Relaxed structures from a DFT study of the reaction SiH4(g) → SiH3* + H* (dissociative adsorption) at the two atoms of one dimer (bare Si and bare Si) on clean Si0.75Ge0.25(001)-2×1

They can include metastable forms and reference structures, such as a clean host or a free molecule. Learned potentials proposed many of the starting structures, and made any amorphous part.

A slab (Ge27H36Si86), relaxed in r2SCAN+rVV10 with the first 64 atoms held:
149
Lattice="15.5313 0 0 0 15.5313 0 0 0 25" pbc="T T F"
H 1.941 0.808 6.032
H 5.824 0.808 6.032
H 9.707 0.808 6.032
H 13.59 0.77 6
H 1.941 3.074 6.032
H 5.824 3.074 6.032
H 9.707 3.074 6.032
H 13.59 3.112 6
H 1.941 4.691 6.032
H 5.824 4.691 6.032
H 9.707 4.653 6
H 13.59 4.653 6
H 1.941 6.957 6.032
H 5.824 6.957 6.032
H 9.707 6.995 6
H 13.59 6.995 6
H 1.941 8.536 6
H 5.824 8.574 6.032
H 9.707 8.574 6.032
H 13.59 8.574 6.032
H 5.824 10.84 6.032
H 9.707 10.84 6.032
H 13.59 10.84 6.032
H 1.941 10.878 6
H 1.941 12.457 6.032
H 5.824 12.457 6.032
H 9.707 12.457 6.032
H 13.59 12.457 6.032
H 1.941 14.723 6.032
H 5.824 14.723 6.032
H 9.707 14.723 6.032
H 13.59 14.723 6.032
Si 1.941 1.941 7
Si 5.824 1.941 7
Si 9.707 1.941 7
Ge 13.59 1.941 7
Si 1.941 5.824 7
Si 5.824 5.824 7
Ge 9.707 5.824 7
Ge 13.59 5.824 7
Ge 1.941 9.707 7
Si 5.824 9.707 7
Si 9.707 9.707 7
Si 13.59 9.707 7
Si 1.941 13.59 7
Si 5.824 13.59 7
Si 9.707 13.59 7
Si 13.59 13.59 7
Si 0 1.941 8.373
Ge 3.883 1.941 8.373
Si 7.766 1.941 8.373
Si 11.649 1.941 8.373
Ge 0 5.824 8.373
Si 3.883 5.824 8.373
Si 7.766 5.824 8.373
Si 11.649 5.824 8.373
Si 0 9.707 8.373
Si 3.883 9.707 8.373
Si 7.766 9.707 8.373
Si 11.649 9.707 8.373
Ge 0 13.59 8.373
Ge 3.883 13.59 8.373
Si 7.766 13.59 8.373
Si 11.649 13.59 8.373
Si 7.753 0.003 9.731
Si 3.881 3.906 9.744
Si 7.682 3.886 9.708
Si 11.679 3.882 9.712
Si 15.477 3.855 9.747
Si 0.023 7.794 9.738
Si 3.935 7.77 9.722
Si 3.879 11.627 9.736
Si 7.728 11.646 9.705
Si 11.65 11.648 9.708
Si 15.502 11.624 9.735
Ge 11.702 0 9.768
Si 15.514 0.025 9.75
Ge 7.752 7.759 9.767
Ge 11.695 7.765 9.757
Ge 3.947 15.528 9.812
Si 1.931 0.008 11.041
Si 9.696 -0.001 11.04
Si 1.906 3.878 11.013
Ge 9.671 3.88 11.004
Si 1.985 7.777 11.007
Si 1.918 11.65 11.012
Si 9.681 11.64 10.971
Si 9.736 7.757 11.083
Si 13.644 0.006 11.221
Si 13.561 3.848 11.173
Si 5.787 3.889 11.158
Si 5.814 7.769 11.186
Ge 13.666 7.793 11.236
Ge 13.568 11.648 11.193
Ge 5.806 11.67 11.191
Si 5.9 15.512 11.223
Si 1.931 1.944 12.347
Si 1.931 5.827 12.322
Si 1.945 9.715 12.343
Si 9.719 9.727 12.331
Si 1.944 13.594 12.341
Si 9.679 13.567 12.299
Si 9.689 1.928 12.371
Si 9.721 5.816 12.393
Si 13.548 1.94 12.597
Ge 5.794 1.954 12.61
Ge 5.797 5.825 12.615
Si 5.858 13.61 12.641
Si 13.633 13.607 12.608
Ge 13.611 5.776 12.652
Ge 5.85 9.683 12.656
Si 13.599 9.733 12.677
Si 3.794 13.735 13.843
Ge 11.538 13.675 13.832
Si 3.734 1.847 13.885
Si 11.53 1.854 13.865
Ge 0.056 2.043 13.909
Si 0.155 5.711 13.901
Si 3.729 5.927 13.875
Si 11.55 5.912 13.917
Si 3.76 9.56 13.884
Si 11.524 9.622 13.854
Si 0.125 9.828 13.891
Si 7.937 9.85 13.903
Si 0.118 13.475 13.876
Si 7.905 13.453 13.872
Ge 7.853 2.056 13.975
Ge 7.872 5.74 13.976
Si 2.871 3.887 14.61
Si 0.997 7.775 14.613
Si 8.807 7.817 14.632
Si 0.986 15.507 14.637
Si 8.775 15.501 14.598
Si 10.683 3.885 14.672
Ge 2.944 11.658 14.66
Si 10.691 11.628 14.779
Si 10.996 0.011 15.302
Si 3.214 7.75 15.319
Si 11.035 7.791 15.299
Si 0.646 11.658 15.344
Si 0.669 3.909 15.376
Si 8.376 11.663 15.405
Ge 3.283 0.001 15.454
Ge 8.415 3.89 15.612
H 13.399 10.422 16.296
H 13.371 12.906 16.398
H 11.32 11.636 16.485
Si 12.824 11.635 16.903
H 12.776 11.571 18.38

A slab (Ge27H36Si86), relaxed in r2SCAN+rVV10 with the first 64 atoms held:
149
Lattice="15.5313 0 0 0 15.5313 0 0 0 25" pbc="T T F"
H 1.941 0.808 6.032
H 5.824 0.808 6.032
H 9.707 0.808 6.032
H 13.59 0.77 6
H 1.941 3.074 6.032
H 5.824 3.074 6.032
H 9.707 3.074 6.032
H 13.59 3.112 6
H 1.941 4.691 6.032
H 5.824 4.691 6.032
H 9.707 4.653 6
H 13.59 4.653 6
H 1.941 6.957 6.032
H 5.824 6.957 6.032
H 9.707 6.995 6
H 13.59 6.995 6
H 1.941 8.536 6
H 5.824 8.574 6.032
H 9.707 8.574 6.032
H 13.59 8.574 6.032
H 5.824 10.84 6.032
H 9.707 10.84 6.032
H 13.59 10.84 6.032
H 1.941 10.878 6
H 1.941 12.457 6.032
H 5.824 12.457 6.032
H 9.707 12.457 6.032
H 13.59 12.457 6.032
H 1.941 14.723 6.032
H 5.824 14.723 6.032
H 9.707 14.723 6.032
H 13.59 14.723 6.032
Si 1.941 1.941 7
Si 5.824 1.941 7
Si 9.707 1.941 7
Ge 13.59 1.941 7
Si 1.941 5.824 7
Si 5.824 5.824 7
Ge 9.707 5.824 7
Ge 13.59 5.824 7
Ge 1.941 9.707 7
Si 5.824 9.707 7
Si 9.707 9.707 7
Si 13.59 9.707 7
Si 1.941 13.59 7
Si 5.824 13.59 7
Si 9.707 13.59 7
Si 13.59 13.59 7
Si 0 1.941 8.373
Ge 3.883 1.941 8.373
Si 7.766 1.941 8.373
Si 11.649 1.941 8.373
Ge 0 5.824 8.373
Si 3.883 5.824 8.373
Si 7.766 5.824 8.373
Si 11.649 5.824 8.373
Si 0 9.707 8.373
Si 3.883 9.707 8.373
Si 7.766 9.707 8.373
Si 11.649 9.707 8.373
Ge 0 13.59 8.373
Ge 3.883 13.59 8.373
Si 7.766 13.59 8.373
Si 11.649 13.59 8.373
Si 7.753 0.002 9.735
Si 3.888 3.907 9.745
Si 7.686 3.887 9.713
Si 11.68 3.879 9.707
Si 15.482 3.854 9.744
Si 0.026 7.792 9.736
Si 3.934 7.769 9.721
Ge 11.683 7.766 9.75
Si 3.888 11.625 9.74
Si 7.737 11.646 9.716
Si 11.649 11.649 9.71
Si 15.507 11.625 9.734
Ge 11.704 0.001 9.766
Si 15.514 0.027 9.752
Ge 7.732 7.762 9.762
Ge 3.946 15.528 9.812
Si 1.931 0.009 11.042
Si 9.702 0.001 11.041
Si 1.911 3.875 11.009
Ge 9.681 3.873 11.008
Si 1.986 7.774 11.006
Si 1.923 11.65 11.011
Si 9.692 11.645 10.994
Si 9.719 7.765 11.066
Si 13.64 0.01 11.222
Si 13.562 3.841 11.162
Si 5.791 3.899 11.168
Si 5.801 7.765 11.197
Ge 13.655 7.794 11.215
Ge 5.814 11.658 11.208
Ge 13.57 11.659 11.186
Si 5.895 15.513 11.228
Si 1.928 1.946 12.347
Si 1.931 5.822 12.318
Si 1.944 9.713 12.34
Si 9.663 9.721 12.338
Si 1.941 13.595 12.339
Si 9.686 13.576 12.32
Si 9.688 1.922 12.382
Si 9.659 5.828 12.364
Si 13.54 1.944 12.602
Ge 5.785 1.957 12.613
Ge 5.814 5.827 12.639
Ge 13.621 5.777 12.625
Si 13.617 9.73 12.649
Si 5.84 13.609 12.646
Si 13.632 13.614 12.612
Ge 5.858 9.672 12.684
Si 11.547 9.702 13.826
Si 11.526 1.847 13.883
Si 3.724 1.852 13.892
Ge 0.052 2.044 13.907
Si 0.153 5.709 13.89
Si 11.532 5.806 13.855
Si 3.728 5.924 13.876
Si 3.75 9.562 13.89
Si 7.953 9.691 13.941
Si 0.123 9.832 13.883
Si 0.114 13.475 13.872
Si 7.892 13.483 13.873
Si 3.775 13.727 13.855
Ge 11.565 13.708 13.882
Ge 7.842 2.058 13.981
Ge 7.906 5.858 13.98
Si 2.856 3.892 14.616
Si 0.991 7.775 14.599
Si 10.584 11.673 14.621
Si 0.98 15.507 14.635
Si 8.774 15.517 14.622
Si 10.584 3.837 14.665
Si 10.554 7.767 14.733
Ge 2.903 11.652 14.676
Si 10.998 0.033 15.346
Si 3.199 7.747 15.315
Si 8.38 11.627 15.277
Si 0.646 3.912 15.379
Si 8.319 7.821 15.382
Si 0.595 11.658 15.353
Ge 3.271 0.003 15.458
Ge 8.348 3.936 15.572
H 13.775 7.472 16.039
H 11.425 7.816 16.498
Si 12.729 7.262 17.067
H 12.501 5.828 17.338
H 13.006 8.036 18.297

A slab (Ge27H36Si86), relaxed in r2SCAN+rVV10 with the first 64 atoms held:
149
Lattice="15.5313 0 0 0 15.5313 0 0 0 25" pbc="T T F"
H 1.941 0.808 6.032
H 5.824 0.808 6.032
H 9.707 0.808 6.032
H 13.59 0.77 6
H 1.941 3.074 6.032
H 5.824 3.074 6.032
H 9.707 3.074 6.032
H 13.59 3.112 6
H 1.941 4.691 6.032
H 5.824 4.691 6.032
H 9.707 4.653 6
H 13.59 4.653 6
H 1.941 6.957 6.032
H 5.824 6.957 6.032
H 9.707 6.995 6
H 13.59 6.995 6
H 1.941 8.536 6
H 5.824 8.574 6.032
H 9.707 8.574 6.032
H 13.59 8.574 6.032
H 5.824 10.84 6.032
H 9.707 10.84 6.032
H 13.59 10.84 6.032
H 1.941 10.878 6
H 1.941 12.457 6.032
H 5.824 12.457 6.032
H 9.707 12.457 6.032
H 13.59 12.457 6.032
H 1.941 14.723 6.032
H 5.824 14.723 6.032
H 9.707 14.723 6.032
H 13.59 14.723 6.032
Si 1.941 1.941 7
Si 5.824 1.941 7
Si 9.707 1.941 7
Ge 13.59 1.941 7
Si 1.941 5.824 7
Si 5.824 5.824 7
Ge 9.707 5.824 7
Ge 13.59 5.824 7
Ge 1.941 9.707 7
Si 5.824 9.707 7
Si 9.707 9.707 7
Si 13.59 9.707 7
Si 1.941 13.59 7
Si 5.824 13.59 7
Si 9.707 13.59 7
Si 13.59 13.59 7
Si 0 1.941 8.373
Ge 3.883 1.941 8.373
Si 7.766 1.941 8.373
Si 11.649 1.941 8.373
Ge 0 5.824 8.373
Si 3.883 5.824 8.373
Si 7.766 5.824 8.373
Si 11.649 5.824 8.373
Si 0 9.707 8.373
Si 3.883 9.707 8.373
Si 7.766 9.707 8.373
Si 11.649 9.707 8.373
Ge 0 13.59 8.373
Ge 3.883 13.59 8.373
Si 7.766 13.59 8.373
Si 11.649 13.59 8.373
Si 7.752 0.002 9.734
Si 3.887 3.907 9.746
Si 7.685 3.887 9.712
Si 11.68 3.879 9.708
Si 15.483 3.854 9.744
Si 0.026 7.793 9.737
Si 3.934 7.769 9.721
Si 3.888 11.625 9.74
Si 7.737 11.646 9.716
Si 11.649 11.649 9.71
Si 15.508 11.626 9.734
Ge 11.703 0 9.767
Si 15.513 0.026 9.752
Ge 7.733 7.762 9.762
Ge 11.684 7.766 9.75
Ge 3.946 15.528 9.81
Si 1.931 0.011 11.04
Si 1.909 3.878 11.011
Ge 9.68 3.871 11.006
Si 1.986 7.775 11.008
Si 9.692 11.643 10.994
Si 1.924 11.65 11.012
Si 9.7 15.529 11.04
Si 9.72 7.761 11.066
Si 13.64 0.011 11.223
Si 13.563 3.84 11.162
Si 5.79 3.9 11.168
Si 5.801 7.765 11.196
Ge 13.657 7.793 11.218
Ge 5.814 11.657 11.207
Ge 13.571 11.66 11.186
Si 5.895 15.512 11.225
Si 1.927 1.947 12.347
Si 1.929 5.824 12.324
Si 1.945 9.714 12.342
Si 9.664 9.717 12.338
Si 1.941 13.597 12.338
Si 9.685 13.574 12.319
Si 9.686 1.92 12.379
Si 9.661 5.823 12.364
Si 13.541 1.944 12.604
Ge 5.783 1.957 12.609
Ge 5.814 5.827 12.639
Ge 13.624 5.775 12.625
Si 13.62 9.733 12.65
Si 5.84 13.61 12.644
Si 13.633 13.614 12.613
Ge 5.859 9.671 12.681
Si 11.549 9.709 13.825
Si 11.522 1.849 13.88
Si 3.725 1.852 13.889
Ge 0.054 2.044 13.909
Si 0.152 5.708 13.9
Si 11.536 5.803 13.853
Si 3.73 5.925 13.876
Si 3.753 9.563 13.89
Si 7.952 9.688 13.937
Si 0.126 9.833 13.888
Si 0.117 13.476 13.874
Si 7.889 13.483 13.87
Si 3.778 13.729 13.852
Ge 11.563 13.711 13.884
Ge 7.839 2.058 13.978
Ge 7.907 5.86 13.979
Si 2.858 3.892 14.615
Si 0.988 7.775 14.609
Si 10.58 11.677 14.626
Si 0.983 15.507 14.637
Si 8.769 15.518 14.621
Si 10.582 3.839 14.664
Si 10.577 7.769 14.737
Ge 2.908 11.654 14.671
Si 10.992 0.036 15.344
Si 3.199 7.748 15.314
Si 8.374 11.625 15.273
Si 0.652 3.908 15.383
Si 8.33 7.822 15.378
Si 0.602 11.661 15.355
Ge 3.277 0.004 15.458
Ge 8.344 3.936 15.568
H 11.63 7.842 16.316
H 10.515 6.191 17.695
Si 11.222 7.485 17.752
H 10.391 8.6 18.238
H 12.516 7.376 18.471
